Relaxed point defects in MgCd2S3 (Cmc21)

Each is one defect in a periodic cell, named by the atoms that it adds and removes. Nearby atoms may have rearranged, and its site needn't be the most stable one. Unless it was free, the lattice is the bulk crystal's, which may come from another functional.

Cd in place of one S atom (Cd17Mg8S23, charge +2), relaxed in r2SCAN+rVV10:
48
Lattice="0 7.0953 -6.6477 0 7.0953 6.6477 12.2857 0 0" pbc="T T T"
Mg 0.002 5.846 -3.483
Cd 2.166 9.477 -3.491
Cd 10.098 9.487 -3.512
Cd 4.174 5.893 -3.371
Cd 8.109 5.889 -3.375
Mg 6.144 9.459 -3.337
S 1.978 4.856 -2.574
S 10.308 4.854 -2.583
S 4.144 8.287 -2.553
S 8.141 8.282 -2.551
S 6.141 4.615 -2.451
Cd 12.264 8.572 -1.637
Mg 0.002 1.182 -0.195
Cd 4.152 1.178 -0.019
Cd 8.135 1.173 -0.033
Mg 6.142 4.684 -0.02
Cd 2.072 4.752 -0.026
Cd 10.212 4.755 -0.036
Cd 4.141 8.257 -0.005
Cd 8.15 8.256 -0.002
Mg 6.143 11.783 -0.04
Cd 2.049 11.868 -0.01
Cd 10.241 11.865 -0.013
S 1.964 2.31 0.668
S 10.321 2.311 0.652
S 1.955 9.417 0.694
S 10.349 9.408 0.675
S 8.12 12.96 0.747
S 4.167 5.863 0.769
S 8.119 5.862 0.767
S 12.284 5.943 0.842
S 4.17 12.962 0.75
S 0.001 13.147 0.778
S 6.147 2.431 0.883
S 6.146 9.528 0.856
Mg 0.011 8.247 1.437
Mg 0.001 5.761 3.301
Cd 4.138 5.872 3.302
Cd 8.149 5.872 3.301
Mg 6.143 9.462 3.284
Cd 2.209 9.571 3.313
Cd 10.092 9.567 3.304
S 0.004 8.208 3.936
S 2 4.703 4.094
S 10.287 4.703 4.091
S 4.178 8.278 4.086
S 8.116 8.281 4.073
S 6.144 4.623 4.184

Cd in place of one S atom (Cd17Mg8S23, charge +4), relaxed in r2SCAN+rVV10:
48
Lattice="0 7.0953 -6.6477 0 7.0953 6.6477 12.2857 0 0" pbc="T T T"
Mg 0.003 5.463 -3.653
Cd 2.537 9.575 -3.727
Cd 9.752 9.562 -3.714
Cd 4.257 5.837 -3.328
Cd 8.047 5.833 -3.316
Mg 6.141 9.347 -3.292
S 2.026 4.802 -2.654
S 10.274 4.799 -2.638
S 4.145 8.213 -2.502
S 8.132 8.212 -2.493
S 6.147 4.517 -2.379
Cd 12.284 10.439 -0.948
Mg 12.283 1.095 -0.25
Cd 4.213 1.259 -0.122
Cd 8.058 1.254 -0.105
Cd 2.063 4.718 -0.12
Cd 10.248 4.708 -0.103
Mg 6.145 11.717 -0.056
Mg 6.148 4.711 0.04
Cd 4.119 8.22 0.03
Cd 8.159 8.216 0.04
Cd 2.348 11.995 0.117
Cd 9.938 11.991 0.121
S 10.316 2.249 0.566
S 1.962 2.26 0.558
S 0.001 12.986 0.637
S 1.904 9.465 0.652
S 10.356 9.467 0.675
S 4.113 5.828 0.79
S 8.19 5.819 0.795
S 6.138 9.485 0.849
S 4.353 13.094 0.803
S 7.935 13.088 0.815
S 6.133 2.47 0.939
S 0.011 5.812 0.854
Mg 12.272 8.124 1.294
Mg 0.014 5.717 3.257
Cd 4.172 5.815 3.304
Cd 8.104 5.821 3.3
Mg 6.142 9.411 3.263
Cd 2.165 9.491 3.337
Cd 10.107 9.492 3.344
S 12.282 8.135 3.878
S 4.164 8.211 4.015
S 8.116 8.205 4.031
S 6.148 4.535 4.183
S 10.394 4.536 4.196
S 1.938 4.563 4.185

Cd in place of one S atom (Cd17Mg8S23, charge -2), relaxed in r2SCAN+rVV10:
48
Lattice="0 7.0953 -6.6477 0 7.0953 6.6477 12.2857 0 0" pbc="T T T"
S 0.027 6.303 -5.777
Mg 0.007 6.064 -3.368
Mg 6.097 9.39 -3.367
Cd 8.17 5.874 -3.339
Cd 4.196 5.984 -3.286
Cd 10.307 9.466 -3.347
Cd 2.098 9.571 -3.027
S 1.995 4.831 -2.789
S 8.167 8.303 -2.596
S 10.341 4.828 -2.524
S 6.183 4.586 -2.429
S 12.261 8.246 -2.325
S 4.273 8.249 -2.243
Cd 3.785 0.85 -0.49
Cd 1.12 4.357 -0.319
Mg 0.265 1.546 -0.086
Cd 8.266 8.275 -0.056
Mg 6.234 11.695 -0.074
Cd 8.156 1.229 0.048
Mg 6.02 4.592 0.019
Cd 10.368 12.033 -0.005
Cd 10.181 4.756 0.055
Mg 12.255 8.396 0.079
Cd 4.157 8.034 0.292
Cd 2.081 11.959 0.333
S 3.863 5.514 0.632
S 10.32 2.329 0.763
S 8.001 5.873 0.751
S 2.03 9.442 0.764
S 6.245 9.469 0.847
S 10.28 9.608 0.776
S 4.369 12.857 0.837
S 8.15 12.969 0.759
S 6.076 2.328 0.855
S 12.051 6.204 0.984
Cd 2.65 2.622 1.077
Cd 3.984 5.567 3.144
Cd 8.142 5.91 3.293
Cd 2.118 9.441 3.336
Mg 6.231 9.448 3.266
Cd 10.292 9.511 3.323
Mg 0.004 5.961 3.374
S 4.274 8.093 3.615
S 6.143 4.588 4.14
S 10.279 4.788 4.102
S 8.198 8.307 4.121
S 0.016 8.259 4.163
S 1.914 4.947 4.446

Cd in place of one S atom (Cd17Mg8S23, charge +1, atomic moments summing to 0.4 μB), relaxed in r2SCAN+rVV10:
48
Lattice="0 7.0953 -6.6477 0 7.0953 6.6477 12.2857 0 0" pbc="T T T"
Mg 12.14 6.031 -3.507
Cd 10.333 9.074 -3.504
Cd 8.07 5.909 -3.37
Cd 2.173 9.462 -3.372
Mg 6.175 9.511 -3.367
Cd 4.11 5.895 -3.342
S 10.26 4.837 -2.599
S 1.854 4.975 -2.555
S 4.237 8.294 -2.562
S 8.086 8.29 -2.568
S 6.101 4.601 -2.468
Cd 0.125 8.505 -1.669
Mg 12.282 1.201 -0.19
Cd 8.142 1.163 -0.062
Cd 10.23 11.828 -0.105
Cd 4.127 1.193 0.027
Mg 6.13 4.699 -0.039
Cd 2.031 4.77 -0.009
Cd 10.189 4.757 -0.046
Cd 4.149 8.282 -0.025
Cd 8.178 8.27 -0.042
Mg 6.136 11.793 -0.036
Cd 2.038 11.872 -0.025
S 10.3 2.321 0.604
S 1.951 2.331 0.736
S 10.378 9.396 0.683
S 8.129 12.948 0.735
S 12.258 13.139 0.731
S 4.154 5.879 0.755
S 8.097 5.877 0.758
S 2.05 9.477 0.836
S 4.161 12.968 0.77
S 6.157 2.444 0.854
S 12.251 5.953 0.867
S 6.169 9.533 0.857
Mg 0.076 8.269 1.415
Mg 12.229 5.744 3.328
Cd 8.216 5.788 3.296
Cd 4.127 5.932 3.292
Mg 6.153 9.441 3.284
Cd 10.103 9.549 3.304
Cd 2.2 9.673 3.411
S 0.011 8.208 3.941
S 10.292 4.506 4.015
S 8.122 8.226 4.038
S 2.01 4.764 4.082
S 4.168 8.321 4.129
S 6.124 4.664 4.183

Cd in place of one S atom (Cd17Mg8S23, charge +3, atomic moments summing to 0.5 μB), relaxed in r2SCAN+rVV10:
48
Lattice="0 7.0953 -6.6477 0 7.0953 6.6477 12.2857 0 0" pbc="T T T"
Cd 2.309 9.501 -3.588
Cd 9.965 9.503 -3.6
Mg 0.001 5.587 -3.542
Cd 4.214 5.865 -3.355
Cd 8.067 5.864 -3.356
Mg 6.144 9.407 -3.332
S 2.015 4.809 -2.596
S 10.269 4.808 -2.603
S 4.148 8.249 -2.534
S 8.138 8.247 -2.531
S 6.141 4.565 -2.42
Cd 12.284 9.753 -1.427
Mg 0.002 1.167 -0.223
Cd 4.188 1.196 -0.061
Cd 8.099 1.195 -0.068
Cd 2.075 4.726 -0.053
Cd 10.212 4.728 -0.061
Mg 6.144 11.736 -0.053
Mg 6.143 4.697 0.005
Cd 4.125 8.246 0.007
Cd 8.168 8.244 0.009
Cd 10.142 11.95 0.088
Cd 2.144 11.951 0.086
S 1.976 2.277 0.62
S 10.311 2.278 0.611
S 10.381 9.442 0.645
S 1.915 9.446 0.652
S 4.142 5.853 0.782
S 8.146 5.85 0.783
S 4.248 13.001 0.771
S 8.039 13.002 0.77
S 0 13.13 0.767
S 6.145 2.444 0.896
S -0.001 5.82 0.884
S 6.146 9.496 0.852
Mg 0.006 8.139 1.317
Mg -0.001 5.753 3.305
Cd 4.152 5.834 3.305
Cd 8.137 5.831 3.305
Mg 6.143 9.431 3.274
Cd 2.189 9.517 3.313
Cd 10.104 9.513 3.31
S 0.002 8.179 3.896
S 8.118 8.235 4.047
S 4.17 8.236 4.054
S 1.959 4.647 4.169
S 6.143 4.574 4.179
S 10.329 4.641 4.169

One interstitial Cd atom (Cd33Mg16S48, charge +2), relaxed in r2SCAN+rVV10:
97
Lattice="12.2857 -7.0953 0 -12.2857 -7.0953 0 0 -7.0953 -13.2955" pbc="T T T"
S -1.983 -11.861 -12.551
S 1.985 -11.86 -12.551
S -1.937 -18.899 -12.462
S 1.938 -18.898 -12.461
S -8.163 -15.397 -12.523
S -4.196 -15.355 -12.536
S 4.198 -15.355 -12.535
S 8.165 -15.398 -12.522
S 0.001 -15.336 -12.369
S -6.153 -11.702 -12.419
S 6.155 -11.703 -12.419
S 0.001 -8.203 -12.449
Cd 0 -17.693 -11.106
Cd -4.079 -15.387 -10.004
Cd 4.08 -15.387 -10.003
Mg -6.069 -11.806 -9.994
Mg 6.069 -11.806 -9.994
Cd -2.059 -11.73 -10.021
Cd 2.059 -11.73 -10.021
Cd -4.177 -8.352 -9.988
Cd 4.178 -8.352 -9.989
Mg 0 -8.227 -10.024
Mg 0 -15.05 -9.861
Cd -9.997 -11.991 -9.815
Cd 9.997 -11.992 -9.817
S -1.886 -16.558 -9.292
S 1.886 -16.557 -9.291
S -4.1 -12.983 -9.216
S 4.1 -12.982 -9.216
S -1.993 -9.34 -9.208
S 1.993 -9.339 -9.209
S 0 -5.902 -9.181
S -7.945 -13.065 -9.117
S 7.945 -13.064 -9.117
S 0 -12.856 -9.053
S -6.211 -9.561 -9.097
S 6.212 -9.561 -9.098
Cd -2.017 -16.547 -6.672
Cd 2.017 -16.547 -6.672
Cd -4.108 -12.988 -6.668
Cd 4.109 -12.988 -6.668
Mg -6.159 -9.481 -6.658
Mg 6.16 -9.481 -6.659
Cd -2.034 -9.428 -6.663
Cd 2.034 -9.428 -6.663
Mg 0 -5.922 -6.7
Mg 0 -12.961 -6.622
Cd -4.163 -5.91 -6.551
Cd 4.164 -5.91 -6.552
S -1.999 -11.834 -5.873
S 2 -11.833 -5.873
S -8.151 -8.312 -5.91
S -4.175 -8.33 -5.874
S 4.176 -8.331 -5.875
S 8.152 -8.311 -5.91
S -1.988 -4.77 -5.93
S 1.989 -4.77 -5.931
S 0 -15.272 -5.844
S -6.106 -11.733 -5.752
S 6.107 -11.733 -5.751
S 0 -8.172 -5.817
Mg 0.001 -15.352 -3.396
Cd -8.182 -8.281 -3.359
Cd 8.183 -8.281 -3.359
Mg 0.001 -8.235 -3.389
Cd -2.023 -4.744 -3.367
Cd 2.024 -4.744 -3.368
Mg -6.123 -11.789 -3.323
Cd -2.03 -11.831 -3.344
Cd 2.032 -11.831 -3.344
Mg 6.124 -11.789 -3.322
Cd -4.145 -8.279 -3.34
Cd 4.147 -8.28 -3.341
S -10.312 -9.424 -2.6
S -1.983 -9.403 -2.6
S 1.984 -9.403 -2.599
S 10.313 -9.424 -2.599
S -4.161 -5.86 -2.581
S 4.162 -5.86 -2.582
S 0.001 -13.088 -2.485
S -4.141 -12.966 -2.527
S 4.142 -12.966 -2.527
S -6.162 -9.521 -2.45
S 6.163 -9.521 -2.45
S 0.001 -5.992 -2.464
Mg 0.001 -13.078 -0.083
Cd -2.141 -9.366 -0.119
Cd 2.143 -9.367 -0.118
Cd -2.013 -2.359 -0.064
Cd 2.014 -2.359 -0.065
Mg -6.17 -9.441 -0.031
Mg 6.172 -9.441 -0.031
Cd -8.123 -5.909 -0.007
Mg 0.001 -5.907 -0.041
Cd 8.124 -5.909 -0.007
Cd -4.134 -5.846 -0.049
Cd 4.136 -5.846 -0.05

One Mg vacancy (Cd32Mg15S48, charge -2), loosely relaxed in r2SCAN+rVV10:
95
Lattice="12.2857 -7.0953 0 -12.2857 -7.0953 0 0 -7.0953 -13.2955" pbc="T T T"
Cd -2.011 -16.668 -13.256
Cd 2.01 -16.669 -13.256
Mg -6.143 -16.584 -13.291
Mg 6.142 -16.584 -13.291
Cd -8.284 -12.954 -13.262
Cd -4.119 -13.002 -13.287
Mg 0 -13.038 -13.284
Cd 4.118 -13.001 -13.287
Cd 8.284 -12.954 -13.262
Cd -1.935 -9.377 -13.246
Cd 1.934 -9.376 -13.246
S -1.843 -19.047 -12.574
S 1.843 -19.047 -12.573
S -8.123 -15.414 -12.532
S -4.148 -15.421 -12.527
S 4.147 -15.421 -12.527
S 8.122 -15.414 -12.532
S -1.99 -11.859 -12.525
S 1.989 -11.859 -12.525
S 0 -15.303 -12.417
S -6.154 -11.762 -12.418
S 6.154 -11.762 -12.418
S -0.001 -8.08 -12.415
Cd -10.287 -11.863 -10.099
Cd 10.287 -11.864 -10.1
Cd -4.102 -15.405 -9.988
Mg 0 -15.371 -9.989
Cd 4.101 -15.405 -9.988
Mg -6.153 -11.82 -9.987
Cd -2.022 -11.836 -9.984
Cd 2.021 -11.835 -9.984
Mg 6.152 -11.82 -9.987
Cd -4.104 -8.289 -10.001
Cd 4.104 -8.289 -10.001
Mg -0.001 -8.24 -10.047
S -1.982 -16.543 -9.187
S 1.981 -16.542 -9.187
S -8.139 -12.974 -9.19
S -4.16 -12.981 -9.194
S 4.159 -12.982 -9.194
S 8.138 -12.973 -9.19
S -1.979 -9.425 -9.185
S 1.978 -9.424 -9.185
S 0 -13.099 -9.082
S -6.139 -9.547 -9.093
S 6.139 -9.547 -9.093
S 0 -5.995 -9.064
Cd -8.178 -13 -6.656
Cd 8.177 -13 -6.657
Mg -6.146 -9.483 -6.657
Mg 6.145 -9.483 -6.657
Mg 0 -5.938 -6.657
Cd -2.02 -16.551 -6.65
Cd 2.02 -16.55 -6.649
Cd -4.103 -13 -6.644
Mg -0.001 -13.03 -6.635
Cd 4.103 -13 -6.644
Cd -2.024 -9.454 -6.644
Cd 2.023 -9.454 -6.644
S -1.988 -11.862 -5.858
S 1.987 -11.862 -5.859
S -8.127 -8.323 -5.858
S -4.164 -8.319 -5.863
S 4.163 -8.319 -5.863
S 8.127 -8.323 -5.858
S -1.983 -4.775 -5.852
S 1.983 -4.775 -5.851
S 0 -15.305 -5.755
S -6.144 -11.751 -5.768
S 6.144 -11.751 -5.768
S 0 -8.2 -5.744
Mg -0.001 -15.286 -3.287
Cd -1.93 -11.907 -3.262
Cd 1.929 -11.907 -3.263
Mg -6.13 -11.819 -3.323
Mg 6.128 -11.819 -3.323
Cd -8.194 -8.284 -3.291
Cd -4.105 -8.314 -3.306
Mg 0 -8.286 -3.3
Cd 4.104 -8.315 -3.306
Cd 8.194 -8.284 -3.292
Cd -2.027 -4.741 -3.301
Cd 2.026 -4.74 -3.301
S -4.158 -12.967 -2.542
S 4.156 -12.967 -2.541
S -10.311 -9.435 -2.533
S -1.99 -9.443 -2.539
S 1.988 -9.443 -2.539
S 10.31 -9.436 -2.533
S -4.167 -5.887 -2.549
S 4.165 -5.887 -2.549
S -6.151 -9.55 -2.441
S 6.151 -9.55 -2.441
S 0 -6.007 -2.433
S 0 -13.115 -2.331

One Cd vacancy (Cd31Mg16S48, charge -2), loosely relaxed in r2SCAN+rVV10:
95
Lattice="12.2857 -7.0953 0 -12.2857 -7.0953 0 0 -7.0953 -13.2955" pbc="T T T"
Mg -6.152 -16.568 -13.291
Cd -2.006 -16.552 -13.263
Mg 6.122 -16.584 -13.279
Cd -4.134 -12.995 -13.283
Mg 0.003 -13.038 -13.284
Cd 4.106 -13.009 -13.273
Cd 8.179 -12.992 -13.281
Cd -2.023 -9.438 -13.278
Cd 2.032 -9.425 -13.256
Mg 0.062 -20.08 -13.247
Cd 2.027 -16.655 -13.22
Cd -8.278 -12.947 -13.221
S -1.99 -18.963 -12.506
S -8.116 -15.407 -12.507
S -4.157 -15.415 -12.514
S 4.153 -15.407 -12.505
S 8.117 -15.413 -12.514
S -1.987 -11.865 -12.52
S 1.978 -11.857 -12.505
S 1.957 -18.971 -12.359
S 0.008 -15.288 -12.401
S -6.146 -11.756 -12.411
S 6.141 -11.744 -12.413
S -0.01 -8.195 -12.402
Cd -4.13 -15.391 -9.953
Mg -6.231 -11.838 -9.952
Cd -2.027 -11.848 -9.962
Mg 6.134 -11.807 -9.969
Cd -4.117 -8.286 -9.952
Cd 4.005 -15.465 -9.93
Mg 0.069 -15.415 -9.945
Cd 10.38 -11.893 -9.922
Cd 2.03 -11.85 -9.948
Mg 0.017 -8.171 -9.938
Cd 4.098 -8.167 -9.932
S 1.957 -16.675 -9.251
S -8.247 -12.881 -9.261
S -1.995 -16.519 -9.203
S -4.174 -12.962 -9.201
S 4.165 -12.994 -9.192
S 8.131 -12.954 -9.207
S -1.972 -9.428 -9.205
S 1.984 -9.435 -9.195
S -0.006 -13.107 -9.084
S -6.143 -9.537 -9.093
S 6.118 -9.543 -9.091
S 0.109 -5.962 -9.098
Cd 2.019 -16.575 -6.779
Cd -8.203 -12.976 -6.788
Cd -2.01 -16.548 -6.67
Cd -4.137 -12.986 -6.659
Cd 4.103 -13.01 -6.651
Cd 8.178 -12.988 -6.67
Mg -6.159 -9.486 -6.665
Mg 6.127 -9.473 -6.66
Cd -2.014 -9.435 -6.664
Cd 2.029 -9.436 -6.659
Mg 0.02 -5.924 -6.736
Mg 0.004 -13.041 -6.648
S -1.988 -11.861 -5.87
S -8.143 -8.327 -5.861
S -4.162 -8.315 -5.874
S 4.157 -8.295 -5.863
S 8.128 -8.317 -5.875
S -1.978 -4.771 -5.865
S 0.009 -15.304 -5.755
S 1.98 -11.858 -5.848
S -6.163 -11.751 -5.764
S 6.141 -11.747 -5.764
S 0 -8.189 -5.755
S 1.981 -4.767 -5.837
Mg 0.004 -15.357 -3.325
Mg -6.155 -11.811 -3.338
Cd -2.02 -11.847 -3.32
Cd 2.03 -11.838 -3.283
Mg 6.13 -11.812 -3.326
Cd -8.183 -8.288 -3.322
Cd -4.117 -8.297 -3.328
Mg 0.006 -8.263 -3.324
Cd 4.098 -8.291 -3.325
Cd 8.164 -8.295 -3.33
Cd -2.022 -4.749 -3.329
Cd 2.027 -4.744 -3.331
S -4.167 -12.972 -2.546
S 4.165 -12.98 -2.522
S -10.307 -9.427 -2.514
S -1.986 -9.427 -2.534
S 1.979 -9.417 -2.518
S 10.297 -9.428 -2.54
S -4.161 -5.879 -2.547
S 4.159 -5.877 -2.525
S -0.007 -13.097 -2.423
S -6.145 -9.546 -2.439
S 6.138 -9.542 -2.434
S -0.002 -5.997 -2.425
